Relaxed crystal structures

ScSbO4 (Cmmm), relaxed in HSE06:
{"group": "Cmmm", "cell": {"a": 6.581, "b": 6.88, "c": 3.127}, "sites": [["Sc", "2a", 0, 0, 0], ["Sb", "2c", 0.5, 0, 0.5], ["O", "4h", 0.2052, 0, 0.5], ["O", "4i", 0, 0.3138, 0]]}

BiNbO4 (C2/c), relaxed in HSE06:
{"group": "I2/c", "cell": {"a": 5.523, "b": 11.234, "c": 5.079, "beta": 95.47}, "sites": [["Bi", "4e", 0, 0.6361, 0.25], ["Nb", "4e", 0, 0.0981, 0.25], ["O", "8f", 0.2295, 0.0322, 0.0297], ["O", "8f", 0.1506, 0.2064, 0.4917]]}

BiTaO4 (C2/c), relaxed in HSE06:
{"group": "I2/c", "cell": {"a": 5.674, "b": 11.183, "c": 5.026, "beta": 97.23}, "sites": [["Bi", "4e", 0, 0.6473, 0.25], ["Ta", "4e", 0, 0.0889, 0.25], ["O", "8f", 0.2159, 0.0319, 0.0066], ["O", "8f", 0.1464, 0.208, 0.4932]]}

BiNbO4 (I41/a), relaxed in HSE06:
{"group": "I4_1/a", "origin": 2, "cell": {"a": 5.312, "c": 11.359}, "sites": [["Nb", "4a", 0, 0.25, 0.125], ["Bi", "4b", 0, 0.25, 0.625], ["O", "16f", 0.1677, 1.0051, 0.2118]]}

BiNbO4 (P2/c), relaxed in HSE06:
{"group": "P2/c", "cell": {"a": 5.243, "b": 5.646, "c": 5.364, "beta": 96.14}, "sites": [["Bi", "2e", 0, 0.7784, 0.25], ["Nb", "2f", 0.5, 0.3181, 0.25], ["O", "4g", 0.285, 0.427, 0.5091], ["O", "4g", 0.2526, 0.1011, 0.1145]]}

BiTaO4 (P2/c), relaxed in HSE06:
{"group": "P2/c", "cell": {"a": 5.266, "b": 5.664, "c": 5.392, "beta": 96.6}, "sites": [["Bi", "2e", 0, 0.7905, 0.25], ["Ta", "2f", 0.5, 0.3268, 0.25], ["O", "4g", 0.2925, 0.421, 0.5209], ["O", "4g", 0.2483, 0.1047, 0.1198]]}

BiNbO4 (P2/c), relaxed in r2SCAN:
{"group": "P2/c", "cell": {"a": 5.259, "b": 5.639, "c": 5.378, "beta": 96.09}, "sites": [["Bi", "2f", 0.5, 0.7245, 0.25], ["Nb", "2e", 0, 0.185, 0.25], ["O", "4g", 0.2176, 0.9293, 0.495], ["O", "4g", 0.2469, 0.4032, 0.3882]]}
